Relaxed structures from a DFT study of the coincidence interface of Al-terminated θ-CuAl2(001) with Ti(0001)

They can include metastable forms and reference structures, such as a clean host or a free molecule. Learned potentials proposed many of the starting structures, and made any amorphous part.

A slab (Al50Cu25Ti60), relaxed in r2SCAN with the first 15 atoms held:
135
Lattice="6.0007 6.0007 0 -12.0015 6.0007 0 0 0 30.4872" pbc="T T F"
Ti 0.4 1.6 24.487
Ti -2.4 2.4 24.487
Ti -5.201 3.2 24.487
Ti 2.4 3.6 24.487
Ti -8.001 4 24.487
Ti -0.4 4.401 24.487
Ti -3.2 5.201 24.487
Ti 4.401 5.601 24.487
Ti -6.001 6.001 24.487
Ti 1.6 6.401 24.487
Ti -8.801 6.801 24.487
Ti -1.2 7.201 24.487
Ti -4 8.001 24.487
Ti -6.801 8.801 24.487
Ti -4.801 10.801 24.487
Cu -3.648 2.811 6.672
Cu -0.6 5.778 6.69
Cu 2.349 2.792 6.772
Cu 5.474 5.739 6.783
Cu -6.571 5.859 6.753
Cu -3.598 8.81 6.787
Al -1.672 1.71 7.764
Al 0.313 3.737 7.849
Al -5.625 3.826 7.816
Al -2.598 4.776 7.775
Al 1.403 6.782 7.779
Al -1.581 7.798 7.849
Al -8.561 4.812 7.873
Al 3.401 4.812 7.851
Al -10.569 6.762 7.941
Al -4.551 6.79 7.923
Al -7.641 7.807 7.873
Al -5.611 9.736 7.94
Cu -3.617 2.796 9.063
Cu -0.601 5.78 9.083
Cu 2.366 2.821 9.152
Cu -6.59 5.836 9.158
Cu 5.404 5.782 9.179
Cu -3.566 8.83 9.18
Al -1.572 3.743 10.219
Al 3.335 6.732 10.236
Al 0.34 7.823 10.201
Al 0.331 1.83 10.329
Al -7.502 3.781 10.31
Al -4.565 4.855 10.256
Al 1.425 4.857 10.278
Al -2.637 6.749 10.255
Al -8.652 6.775 10.292
Al -5.607 7.882 10.328
Al -7.574 9.739 10.296
Al -4.552 10.837 10.348
Cu -3.648 2.797 11.419
Cu -0.619 5.774 11.508
Cu 2.387 2.82 11.56
Cu 5.382 5.714 11.599
Cu -6.581 5.849 11.559
Cu -3.533 8.82 11.586
Al -1.568 1.768 12.579
Al 0.318 3.726 12.619
Al -2.677 4.854 12.582
Al -10.578 6.734 12.62
Al 1.379 6.77 12.622
Al -1.455 7.839 12.556
Al -7.563 7.944 12.61
Al -5.631 3.857 12.749
Al -8.604 4.904 12.711
Al 3.3 4.855 12.694
Al -4.527 6.812 12.725
Al -5.533 9.72 12.782
Cu -3.55 2.788 13.72
Cu 2.355 2.876 14.035
Cu -0.657 5.732 13.983
Cu -6.632 6.074 13.978
Cu -3.269 8.819 14.019
Cu 5.295 5.563 14.095
Al -8.874 6.761 14.941
Al -2.763 6.572 14.997
Al 0.548 1.395 15.111
Al -2.112 1.372 15.227
Al -0.645 8.208 15.222
Al -2.171 3.999 15.282
Al -4.935 4.91 15.302
Al -5.046 7.659 15.315
Al -7.19 9.061 15.308
Al -4.634 10.508 15.272
Al 0.497 3.959 15.367
Al -7.859 4.491 15.382
Al 1.171 6.426 15.542
Al 3.132 4.848 15.668
Cu -4.305 2.667 15.922
Ti 5.6 5.801 17.043
Ti 2.204 2.212 17.119
Ti -1.296 5.732 17.15
Ti -7.061 6.828 17.074
Ti -2.673 8.54 17.104
Ti -0.749 2.739 17.466
Ti -9.377 5.364 17.541
Ti -6.31 4.143 17.573
Ti -4.192 6.378 17.615
Ti -5.406 9.08 17.577
Ti 3.082 6.906 17.721
Ti -3.35 3.799 17.839
Ti 1.304 4.794 17.787
Ti 0.434 7.624 17.909
Ti -7.962 9.802 17.972
Ti 0.469 1.514 19.669
Ti -8.007 4.026 19.736
Ti -6.084 6.023 19.705
Ti -8.802 6.965 19.737
Ti -1.438 7.34 19.731
Ti -4.995 10.832 19.748
Ti -0.562 4.582 19.76
Ti 4.385 5.722 19.844
Ti -4.013 8.186 19.827
Ti -2.438 2.429 19.979
Ti -5.195 3.312 19.972
Ti 2.203 3.546 19.964
Ti -3.201 5.307 19.988
Ti 1.609 6.345 20.049
Ti -6.725 8.69 19.991
Ti -0.675 2.723 22.229
Ti -9.143 5.129 22.249
Ti -6.338 4.356 22.304
Ti -1.51 5.537 22.29
Ti -4.359 6.376 22.271
Ti 3.264 6.746 22.347
Ti -7.15 7.123 22.277
Ti 0.449 7.549 22.313
Ti -9.929 7.891 22.277
Ti -2.327 8.338 22.257
Ti -5.134 9.157 22.329
Ti -7.965 9.947 22.264
Ti -5.946 11.947 22.252
Ti -3.515 3.556 22.352
Ti 1.254 4.722 22.376

A slab (Al50Cu25Ti60), relaxed in r2SCAN with the first 15 atoms held:
135
Lattice="6.0007 6.0007 0 -12.0015 6.0007 0 0 0 30.4872" pbc="T T F"
Ti 0.4 1.6 24.487
Ti -2.4 2.4 24.487
Ti -5.201 3.2 24.487
Ti 2.4 3.6 24.487
Ti -8.001 4 24.487
Ti -0.4 4.401 24.487
Ti -3.2 5.201 24.487
Ti 4.401 5.601 24.487
Ti -6.001 6.001 24.487
Ti 1.6 6.401 24.487
Ti -8.801 6.801 24.487
Ti -1.2 7.201 24.487
Ti -4 8.001 24.487
Ti -6.801 8.801 24.487
Ti -4.801 10.801 24.487
Cu -3.926 2.628 6.81
Cu 2.072 2.608 6.821
Cu -6.952 5.641 6.782
Cu -0.973 5.668 6.814
Cu 5.037 5.67 6.817
Cu -3.977 8.643 6.78
Al -1.919 1.673 7.941
Al -5.923 3.651 7.904
Al 0.088 3.678 7.901
Al -8.958 4.64 7.891
Al -2.955 4.64 7.934
Al 3.038 4.644 7.915
Al -10.959 6.634 7.947
Al -4.947 6.628 7.903
Al 1.07 6.618 7.911
Al -7.919 7.65 7.919
Al -1.954 7.678 7.896
Al -5.955 9.677 7.915
Cu -3.919 2.621 9.216
Cu 2.064 2.638 9.219
Cu -6.958 5.64 9.181
Cu -0.946 5.664 9.205
Cu 5.027 5.675 9.23
Cu -3.958 8.643 9.18
Al -1.882 3.627 10.33
Al -4.889 4.682 10.293
Al 1.121 4.706 10.305
Al -3 6.62 10.343
Al -6.002 7.678 10.316
Al 0.009 7.731 10.277
Al -7.866 9.599 10.292
Al -1.918 9.595 10.314
Al -4.914 10.708 10.308
Al 0.035 1.706 10.352
Al -8.973 6.595 10.359
Al 2.997 6.594 10.419
Cu -3.882 2.631 11.646
Cu 2.124 2.619 11.63
Cu -6.938 5.619 11.582
Cu -0.963 5.708 11.612
Cu -3.971 8.655 11.581
Cu 5.027 5.711 11.666
Al -5.963 3.608 12.634
Al -1.54 2.067 12.669
Al -8.99 4.663 12.75
Al -2.983 4.754 12.672
Al -10.848 6.609 12.702
Al -4.926 6.604 12.741
Al -5.975 9.625 12.651
Al 0.314 3.898 12.79
Al 3.386 4.261 12.844
Al 0.708 6.953 12.804
Al -7.84 7.568 12.821
Al -2.003 7.752 12.796
Cu 2.901 6.464 13.442
Cu -6.902 5.429 14.02
Cu -4.144 8.687 14.023
Cu -3.92 2.688 14.117
Cu 5.121 5.664 14.135
Cu 2.241 2.625 14.18
Cu -0.927 5.832 14.157
Al -4.677 4.806 15
Al -4.769 10.917 15.035
Al 0.462 1.449 15.244
Al -2.115 4.034 15.166
Al -8.538 6.676 15.347
Al -2.892 6.998 15.285
Al 0.477 4.041 15.429
Al -5.666 7.109 15.362
Al -0.31 8.53 15.38
Al -7.044 9.266 15.404
Al -2.478 9.899 15.381
Al -2.105 1.47 15.457
Al 1.264 6.617 15.636
Al 3.052 4.843 15.664
Ti -3.825 3.325 17.127
Ti -6.515 4.734 17.116
Ti -1.309 5.683 17.145
Ti -4.841 9.084 17.132
Ti 2.139 2.278 17.176
Ti 5.747 5.746 17.205
Ti -0.885 2.815 17.523
Ti -9.328 5.343 17.606
Ti -4.215 6.251 17.567
Ti -7.075 7.435 17.618
Ti -2.143 8.362 17.588
Ti 1.236 4.821 17.798
Ti 3.128 6.742 17.846
Ti 0.431 7.531 18.038
Ti -7.95 9.969 18.029
Ti 0.47 1.532 19.659
Ti -4.019 8.152 19.741
Ti -2.616 2.482 19.847
Ti -5.261 3.46 19.755
Ti -7.958 3.991 19.778
Ti -3.122 5.126 19.765
Ti -6.108 6.029 19.795
Ti -8.8 6.973 19.795
Ti -4.956 10.832 19.761
Ti -0.454 4.516 19.886
Ti -1.394 7.174 19.926
Ti 2.256 3.549 19.964
Ti 4.443 5.798 19.982
Ti -6.672 8.766 19.993
Ti 1.671 6.305 20.135
Ti -0.718 2.699 22.226
Ti -4.325 6.347 22.223
Ti -3.542 3.54 22.284
Ti -6.337 4.357 22.273
Ti -9.122 5.135 22.252
Ti -1.538 5.523 22.301
Ti -7.133 7.138 22.315
Ti 0.422 7.595 22.267
Ti -9.937 7.912 22.286
Ti -2.352 8.351 22.316
Ti -5.122 9.148 22.297
Ti -7.951 9.964 22.269
Ti -5.9 11.934 22.286
Ti 1.239 4.717 22.384
Ti 3.281 6.754 22.398

A periodic cell (Al60Cu30Ti60), relaxed in r2SCAN with the first 33 atoms held:
150
Lattice="6.0007 6.0007 0 -12.0015 6.0007 0 -1.7239 -0.3663 21.6312" pbc="T T T"
Cu -0.854 4.573 0.738
Cu 2.285 7.704 0.712
Cu -6.296 10.117 0.743
Al -3.182 4.068 0.876
Cu -9.286 7.041 0.862
Al -5.107 7.967 0.896
Al 3.709 5.72 0.983
Al 0.347 0.529 1.119
Al 1.206 3.105 1.135
Al -7.407 5.464 1.128
Al -5.702 3.215 1.237
Cu -2.216 9.057 1.231
Al -2.375 6.552 1.284
Al 0.896 5.956 1.566
Cu -4.832 5.656 1.944
Al -7.832 8.625 1.945
Al -1.536 2.36 2.134
Al -4.163 10.399 2.078
Ti -7.492 8.605 20.036
Ti 0.922 6.165 20.06
Ti -0.301 1.353 20.234
Ti -3.84 4.972 20.17
Ti -6.139 2.636 20.279
Ti -8.747 3.722 20.324
Ti 3.599 5.186 20.291
Ti -0.957 4.064 20.481
Ti -9.323 6.45 20.528
Ti -4.796 7.582 20.542
Ti 1.766 3.114 20.808
Ti -6.548 5.341 20.9
Ti -2.065 6.854 20.914
Ti -3.009 1.9 20.969
Ti -5.499 10.45 20.961
Cu 2.047 7.746 3.048
Cu -3.825 7.806 2.977
Cu -6.866 10.85 2.972
Cu -0.999 4.819 3.054
Cu -10.012 7.78 3.062
Cu -6.724 4.52 3.159
Al -7.893 6.679 4.051
Al -5.971 8.687 4.12
Al -3.004 3.805 4.242
Al 3.033 3.826 4.24
Al -1.952 6.792 4.248
Al -1.883 0.759 4.288
Al 0.048 2.763 4.302
Al -10.818 5.701 4.335
Al 1.081 5.733 4.305
Al -2.824 9.733 4.275
Al -4.893 5.783 4.394
Al 0.033 8.599 4.381
Cu -3.897 1.757 5.446
Cu -0.956 4.774 5.435
Cu -9.896 7.75 5.444
Cu -3.957 7.83 5.44
Cu -6.881 10.728 5.39
Cu -6.927 4.779 5.522
Al 0.036 0.797 6.627
Al -1.858 2.715 6.612
Al 1.118 3.836 6.625
Al 3.045 5.678 6.597
Al -3.025 5.757 6.601
Al 0.015 6.842 6.635
Al -7.88 8.73 6.614
Al -4.867 3.813 6.656
Al -8.946 5.741 6.682
Al -6 6.855 6.68
Al -1.897 8.737 6.698
Al -4.872 9.834 6.652
Cu -3.902 1.743 7.824
Cu -0.972 4.809 7.806
Cu -9.941 7.783 7.846
Cu -6.892 10.752 7.823
Cu -6.909 4.763 7.919
Cu -3.957 7.826 7.871
Al -1.827 0.769 8.883
Al -0.02 2.788 8.948
Al -3.06 3.869 8.941
Al 1.175 5.637 8.926
Al -1.925 6.892 8.902
Al -5.885 2.692 9.029
Al 3.124 3.748 9.005
Al -4.943 5.831 9.033
Al -7.877 6.83 9.045
Al -10.879 5.757 9.065
Al -5.96 8.753 9.097
Al -2.906 9.813 9.148
Cu -3.72 1.651 10.211
Cu -1.071 4.982 10.194
Cu -10.023 7.831 10.289
Cu -6.882 10.788 10.337
Cu -6.819 4.663 10.385
Cu -3.909 7.834 10.378
Al -0.416 1.166 11.175
Al -1.485 8.21 11.242
Al 2.963 5.255 11.336
Al -3.492 5.62 11.33
Al -8.858 5.824 11.385
Al 0.57 6.435 11.443
Al -4.751 10.005 11.355
Al -2.217 3.233 11.458
Al 0.585 3.674 11.467
Al -5.988 6.784 11.52
Al -7.937 8.694 11.457
Al -5.003 3.243 11.633
Ti -1.458 5.523 13.035
Ti -3.287 1.288 13.089
Ti -10.333 7.738 13.071
Ti -7.057 4.311 13.182
Ti -3.247 8.13 13.208
Ti -6.739 11.577 13.247
Ti -5.94 8.859 13.52
Ti 1.27 4.976 13.645
Ti -7.824 6.966 13.598
Ti -0.88 2.499 13.734
Ti -3.497 3.923 13.755
Ti -9.793 4.871 13.819
Ti -0.031 7.613 13.779
Ti -4.849 6.11 14.025
Ti -8.459 9.607 14.047
Ti -2.093 6.993 15.584
Ti -5.613 3.424 15.697
Ti -0.974 4.518 15.666
Ti 3.786 5.721 15.667
Ti -9.442 6.851 15.744
Ti -5.752 10.566 15.741
Ti -3.16 2.23 15.778
Ti 1.459 3.311 15.767
Ti -6.861 5.768 15.824
Ti -4.516 8.122 15.814
Ti -8.346 3.624 15.869
Ti -0.072 1.185 16.132
Ti 1.158 6.067 16.082
Ti -7.199 8.355 16.198
Ti -3.572 4.896 16.354
Ti -0.292 7.559 17.696
Ti -8.688 9.934 17.785
Ti -9.849 5.037 17.885
Ti -1.458 2.752 18.006
Ti -5.1 6.347 18.026
Ti -3.026 0.602 18.176
Ti -6.675 4.163 18.236
Ti 0.722 4.222 18.287
Ti -12.513 5.413 18.337
Ti -1.736 5.425 18.302
Ti -7.73 6.593 18.315
Ti -10.228 7.712 18.292
Ti -2.914 7.889 18.349
Ti -5.412 8.994 18.314
Ti -4.158 3.007 18.359

A slab (Al60Cu30Ti60), relaxed in r2SCAN with the first 33 atoms held:
150
Lattice="6.0007 6.0007 0 -12.0015 6.0007 0 0 0 33.2284" pbc="T T F"
Ti 0.922 6.165 13.524
Ti -7.492 8.605 13.5
Ti -3.84 4.972 13.634
Ti -0.301 1.353 13.698
Ti -0.139 8.637 13.743
Ti 3.599 5.186 13.756
Ti -2.747 9.722 13.788
Ti -0.957 4.064 13.945
Ti -9.323 6.45 13.992
Ti -4.796 7.582 14.006
Ti 1.766 3.114 14.272
Ti -3.009 1.9 14.433
Ti -6.548 5.341 14.364
Ti -2.065 6.854 14.378
Ti -5.499 10.45 14.425
Cu -2.578 4.207 15.833
Cu 0.561 7.338 15.807
Cu -8.02 9.751 15.839
Al -4.906 3.702 15.971
Cu -11.01 6.674 15.957
Al -6.831 7.6 15.991
Al 1.985 5.353 16.078
Al -0.518 2.738 16.23
Al -9.131 5.097 16.224
Al 4.624 6.163 16.214
Cu -3.94 8.69 16.326
Al -1.426 8.85 16.333
Al -4.099 6.186 16.379
Al -0.828 5.589 16.662
Cu -6.556 5.29 17.039
Al -9.556 8.259 17.04
Al -3.26 1.994 17.229
Al -5.887 10.033 17.174
Ti -2.2 5.64 6.746
Ti 2.516 6.893 6.812
Ti -8.03 7.038 6.817
Ti 1.281 1.864 6.938
Ti -7.084 4.111 6.909
Ti 5.477 5.875 6.945
Ti -3.144 8.309 6.923
Ti 0.826 4.772 6.994
Ti -3.974 3.635 7.094
Ti -5.958 8.82 7.059
Ti -1.383 2.468 7.348
Ti -9.69 4.976 7.326
Ti 3.458 3.632 7.358
Ti -4.799 6.175 7.391
Ti -0.166 7.288 7.374
Ti -1.014 4.517 9.09
Ti 3.769 5.672 9.058
Ti -6.87 5.818 9.105
Ti -5.743 3.334 9.159
Ti 1.484 3.345 9.238
Ti -9.437 6.857 9.226
Ti -2.113 7.025 9.215
Ti -5.687 10.559 9.197
Ti -3.266 2.194 9.308
Ti -4.58 8.084 9.311
Ti -0.109 1.219 9.522
Ti 1.156 6.021 9.478
Ti -7.256 8.406 9.548
Ti -2.436 9.683 9.459
Ti -3.624 4.856 9.632
Ti -0.276 7.521 11.223
Ti 3.294 3.908 11.281
Ti -1.484 2.741 11.452
Ti -9.9 5.05 11.459
Ti -5.102 6.319 11.462
Ti 2.945 6.593 11.635
Ti -6.7 4.169 11.693
Ti 0.691 4.224 11.745
Ti -1.796 5.401 11.727
Ti -7.741 6.609 11.717
Ti -4.168 3.03 11.829
Ti -10.262 7.715 11.756
Ti -2.934 7.885 11.849
Ti -5.459 8.988 11.766
Ti -6.547 11.433 11.769
Cu 0.263 1.408 18.139
Cu 3.401 4.492 18.068
Cu -5.541 7.428 18.073
Cu -2.719 4.456 18.156
Cu 0.326 7.39 18.152
Cu -2.451 10.138 18.234
Al -9.605 6.312 19.106
Al -7.687 8.322 19.189
Al 1.295 3.473 19.317
Al -1.663 2.405 19.391
Al -4.708 3.429 19.365
Al -0.642 5.376 19.416
Al -3.668 6.416 19.36
Al 2.387 6.404 19.395
Al -4.557 9.364 19.361
Al -6.546 11.339 19.414
Al -6.606 5.399 19.481
Al -1.685 8.24 19.488
Cu 0.385 1.39 20.509
Cu 3.381 4.376 20.486
Cu -5.67 7.444 20.532
Cu -8.649 4.411 20.582
Cu -2.671 4.402 20.553
Cu 0.378 7.396 20.566
Al -3.599 2.359 21.744
Al -0.604 3.457 21.729
Al 1.305 5.345 21.733
Al -10.674 5.374 21.718
Al -4.715 5.379 21.735
Al 4.312 6.449 21.709
Al -9.618 8.378 21.692
Al -6.61 9.452 21.71
Al -6.602 3.448 21.766
Al -7.717 6.474 21.755
Al -1.694 6.45 21.758
Al -3.604 8.35 21.777
Cu 0.348 1.404 22.911
Cu -2.663 4.417 22.944
Cu 3.353 4.416 22.91
Cu -5.661 7.42 22.949
Cu -8.655 4.409 22.968
Cu 0.355 7.405 22.967
Al -1.703 2.353 24.092
Al -4.712 3.468 24.123
Al 1.306 3.451 24.085
Al -6.605 5.373 24.126
Al -0.598 5.353 24.119
Al -9.61 6.468 24.114
Al -3.605 6.477 24.118
Al 2.405 6.455 24.112
Al -7.712 8.372 24.106
Al -1.696 8.363 24.146
Al -4.711 9.469 24.125
Al -6.601 11.357 24.086
Cu 0.348 1.406 25.37
Cu -8.659 4.416 25.427
Cu -2.654 4.411 25.391
Cu 3.345 4.411 25.382
Cu -5.664 7.426 25.412
Cu 0.356 7.409 25.426
Al -3.536 2.312 26.334
Al -0.581 3.468 26.339
Al 1.259 5.298 26.34
Al 4.292 6.47 26.346
Al -6.55 3.52 26.36
Al -4.722 5.359 26.362
Al -7.755 6.515 26.359
Al -1.74 6.488 26.356
Al -3.575 8.321 26.362
Al -9.598 8.352 26.36
Al -6.591 9.506 26.357
Al -4.75 11.338 26.354

A slab (Al60Cu30Ti60, net moment 6.5 μB), relaxed in r2SCAN with the first 33 atoms held:
150
Lattice="6.0007 6.0007 0 -12.0015 6.0007 0 0 0 33.2284" pbc="T T F"
Ti 0.922 6.165 13.524
Ti -7.492 8.605 13.5
Ti -3.84 4.972 13.634
Ti -0.301 1.353 13.698
Ti -0.139 8.637 13.743
Ti 3.599 5.186 13.756
Ti -2.747 9.722 13.788
Ti -0.957 4.064 13.945
Ti -9.323 6.45 13.992
Ti -4.796 7.582 14.006
Ti 1.766 3.114 14.272
Ti -3.009 1.9 14.433
Ti -6.548 5.341 14.364
Ti -2.065 6.854 14.378
Ti -5.499 10.45 14.425
Cu -2.578 4.207 15.833
Cu 0.561 7.338 15.807
Cu -8.02 9.751 15.839
Al -4.906 3.702 15.971
Cu -11.01 6.674 15.957
Al -6.831 7.6 15.991
Al 1.985 5.353 16.078
Al -0.518 2.738 16.23
Al -9.131 5.097 16.224
Al 4.624 6.163 16.214
Cu -3.94 8.69 16.326
Al -1.426 8.85 16.333
Al -4.099 6.186 16.379
Al -0.828 5.589 16.662
Cu -6.556 5.29 17.039
Al -9.556 8.259 17.04
Al -3.26 1.994 17.229
Al -5.887 10.033 17.174
Ti -2.143 5.586 6.752
Ti -7.028 4.199 6.873
Ti 0.712 4.71 6.945
Ti 5.41 5.874 6.935
Ti 2.476 6.781 6.902
Ti -7.882 7.084 6.943
Ti 1.298 1.801 6.957
Ti -3.983 3.599 7.041
Ti -3.021 8.303 6.963
Ti -5.909 8.975 6.991
Ti -1.341 2.505 7.295
Ti -9.726 4.93 7.276
Ti 3.454 3.722 7.361
Ti -4.889 6.174 7.415
Ti -0.161 7.313 7.351
Ti -5.761 3.298 9.147
Ti -1.031 4.473 9.117
Ti 3.783 5.668 9.113
Ti 1.504 3.341 9.207
Ti -6.856 5.792 9.188
Ti -9.429 6.828 9.205
Ti -2.108 6.993 9.221
Ti -5.669 10.605 9.203
Ti -3.253 2.194 9.276
Ti -4.586 8.095 9.252
Ti 1.143 6.018 9.439
Ti -2.452 9.677 9.445
Ti -0.112 1.256 9.518
Ti -7.255 8.429 9.504
Ti -3.653 4.852 9.602
Ti -0.28 7.498 11.229
Ti 3.294 3.898 11.289
Ti -1.499 2.716 11.483
Ti -9.886 5.05 11.482
Ti -5.093 6.324 11.453
Ti 2.924 6.587 11.634
Ti -6.713 4.166 11.69
Ti 0.682 4.22 11.723
Ti -1.816 5.381 11.715
Ti -7.738 6.627 11.723
Ti -10.267 7.713 11.739
Ti -5.463 8.985 11.739
Ti -4.183 3.03 11.805
Ti -2.934 7.88 11.84
Ti -6.548 11.443 11.763
Cu 0.261 1.41 18.138
Cu 3.398 4.493 18.068
Cu -5.541 7.428 18.073
Cu -2.722 4.46 18.155
Cu 0.325 7.39 18.152
Cu -2.452 10.138 18.233
Al -9.607 6.313 19.104
Al -7.69 8.322 19.189
Al 1.293 3.476 19.313
Al -1.665 2.408 19.39
Al -4.711 3.43 19.364
Al -0.645 5.377 19.416
Al -3.668 6.419 19.361
Al 2.386 6.407 19.396
Al -4.559 9.365 19.361
Al -6.549 11.34 19.412
Al -6.608 5.401 19.481
Al -1.685 8.241 19.488
Cu 0.383 1.393 20.508
Cu 3.378 4.377 20.485
Cu -5.672 7.446 20.533
Cu -8.651 4.413 20.58
Cu -2.675 4.403 20.553
Cu 0.376 7.398 20.565
Al -3.6 2.36 21.743
Al -0.607 3.459 21.729
Al 1.302 5.347 21.732
Al -10.677 5.376 21.716
Al -4.717 5.381 21.736
Al 4.311 6.45 21.708
Al -9.62 8.379 21.692
Al -6.612 9.454 21.71
Al -6.604 3.45 21.764
Al -7.719 6.476 21.755
Al -1.696 6.452 21.758
Al -3.606 8.352 21.776
Cu 0.345 1.408 22.908
Cu -2.666 4.419 22.945
Cu 3.351 4.417 22.909
Cu -5.662 7.422 22.95
Cu -8.657 4.412 22.965
Cu 0.352 7.407 22.966
Al -1.706 2.356 24.093
Al -4.715 3.47 24.122
Al 1.304 3.454 24.084
Al -6.607 5.375 24.126
Al -0.6 5.355 24.119
Al -9.611 6.472 24.11
Al -3.608 6.478 24.119
Al 2.403 6.458 24.109
Al -7.713 8.375 24.108
Al -1.699 8.365 24.143
Al -4.713 9.472 24.124
Al -6.602 11.36 24.085
Cu 0.344 1.41 25.368
Cu -8.661 4.418 25.423
Cu -2.657 4.413 25.393
Cu 3.344 4.412 25.382
Cu -5.667 7.428 25.415
Cu 0.353 7.411 25.423
Al -3.541 2.315 26.334
Al -0.578 3.475 26.336
Al 1.263 5.304 26.34
Al 4.287 6.473 26.345
Al -6.556 3.517 26.36
Al -4.728 5.356 26.361
Al -7.76 6.517 26.357
Al -1.743 6.492 26.355
Al -3.577 8.326 26.361
Al -9.603 8.354 26.36
Al -6.585 9.516 26.354
Al -4.745 11.349 26.355

A slab (Al60Cu30Ti60), relaxed in r2SCAN with the first 33 atoms held:
150
Lattice="6.0007 6.0007 0 -12.0015 6.0007 0 0 0 33.5861" pbc="T T F"
Ti -7.492 8.605 16.343
Ti 0.922 6.165 16.366
Ti -0.301 1.353 16.54
Ti -3.84 4.972 16.476
Ti 3.599 5.186 16.598
Ti -0.139 8.637 16.585
Ti -2.747 9.722 16.631
Ti -0.957 4.064 16.787
Ti -9.323 6.45 16.834
Ti -4.796 7.582 16.848
Ti 1.766 3.114 17.114
Ti -6.548 5.341 17.206
Ti -2.065 6.854 17.22
Ti -3.009 1.9 17.275
Ti -5.499 10.45 17.267
Cu 0.561 7.338 18.649
Cu -2.578 4.207 18.675
Cu -8.02 9.751 18.681
Al -4.906 3.702 18.813
Cu -11.01 6.674 18.799
Al -6.831 7.6 18.833
Al 1.985 5.353 18.92
Al -0.518 2.738 19.072
Al -9.131 5.097 19.066
Al 4.624 6.163 19.056
Al -4.099 6.186 19.221
Cu -3.94 8.69 19.168
Al -1.426 8.85 19.175
Al -0.828 5.589 19.504
Cu -6.556 5.29 19.881
Al -9.556 8.259 19.882
Al -5.887 10.033 20.016
Al -3.26 1.994 20.071
Cu -1.923 5.572 6.804
Cu 1.683 1.692 6.874
Cu -6.607 4.383 6.853
Cu 2.809 6.757 6.859
Al -0.792 1.198 7.577
Al -2.532 3.146 7.623
Al -0.093 3.647 7.586
Al 2.316 4.388 7.621
Al -4.272 5.066 7.584
Al -8.565 5.831 7.597
Al 0.388 6.168 7.612
Al -1.487 8.065 7.563
Al -4.992 2.593 7.668
Al -6.114 6.795 7.683
Al -8 8.515 7.66
Al -5.007 11.268 7.663
Cu 4.603 4.888 7.81
Cu -3.771 7.385 7.798
Ti -1.963 5.611 9.305
Ti 1.543 1.969 9.368
Ti -6.758 4.36 9.372
Ti 2.742 6.833 9.369
Ti -5.781 9.129 9.419
Ti -2.813 8.477 9.899
Ti -3.882 3.7 9.991
Ti 0.839 4.79 9.952
Ti 5.684 5.993 9.974
Ti -7.631 7.111 9.974
Ti -1.198 2.622 10.102
Ti 3.516 3.737 10.15
Ti -9.679 4.972 10.136
Ti -0.023 7.451 10.121
Ti -4.829 6.266 10.158
Ti 3.794 5.715 11.936
Ti -5.779 3.348 11.978
Ti 1.469 3.323 12.045
Ti -1.043 4.526 11.971
Ti -9.439 6.876 12.009
Ti -2.136 6.97 11.997
Ti -4.598 8.126 12.034
Ti -3.273 2.178 12.062
Ti -6.849 5.768 12.102
Ti -5.685 10.556 12.101
Ti 1.159 6.005 12.401
Ti -7.243 8.402 12.43
Ti -2.446 9.656 12.397
Ti -0.088 1.226 12.5
Ti -3.657 4.827 12.569
Ti 3.297 3.932 14.105
Ti -0.302 7.522 14.057
Ti -1.511 2.75 14.315
Ti -9.88 5.09 14.307
Ti -5.09 6.345 14.313
Ti -6.683 4.167 14.541
Ti 2.962 6.593 14.471
Ti 0.692 4.201 14.591
Ti -1.789 5.397 14.576
Ti -7.723 6.611 14.607
Ti -10.231 7.729 14.59
Ti -5.426 8.985 14.58
Ti -6.538 11.408 14.649
Ti -4.184 2.993 14.663
Ti -2.926 7.853 14.686
Cu 3.395 4.484 20.91
Cu -5.532 7.421 20.926
Cu 0.266 1.401 20.981
Cu -2.732 4.453 21.01
Cu 0.327 7.375 21.005
Cu -2.46 10.143 21.085
Al -9.613 6.305 22.004
Al -7.675 8.323 22.069
Al -1.656 2.41 22.238
Al -4.699 3.401 22.236
Al 1.299 3.455 22.168
Al -3.661 6.41 22.239
Al -4.559 9.36 22.232
Al -6.62 5.398 22.33
Al -0.664 5.382 22.278
Al 2.381 6.405 22.25
Al -1.663 8.258 22.344
Al -6.555 11.332 22.258
Cu 3.376 4.373 23.329
Cu 0.378 1.376 23.358
Cu -2.671 4.39 23.429
Cu -5.665 7.432 23.401
Cu 0.374 7.381 23.444
Cu -8.647 4.394 23.461
Al 4.295 6.451 24.539
Al -9.599 8.347 24.504
Al -3.585 2.329 24.602
Al -6.596 3.44 24.638
Al -0.592 3.447 24.578
Al 1.305 5.323 24.583
Al -4.72 5.361 24.602
Al -1.706 6.445 24.637
Al -7.714 6.468 24.603
Al -6.595 9.466 24.55
Al -4.699 11.342 24.567
Al -3.605 8.334 24.65
Cu 0.348 1.388 25.806
Cu 3.35 4.404 25.801
Cu -8.661 4.4 25.919
Cu -2.644 4.392 25.894
Cu -5.661 7.418 25.891
Cu 0.356 7.38 25.925
Al -1.704 2.306 26.824
Al 1.347 3.397 26.827
Al -4.725 3.475 26.85
Al -0.514 5.249 26.832
Al 5.363 5.374 26.837
Al -9.591 6.513 26.805
Al 2.455 6.461 26.826
Al -7.742 8.366 26.808
Al -4.802 9.542 26.828
Al -6.569 5.336 26.854
Al -3.605 6.455 26.888
Al -1.743 8.29 26.879
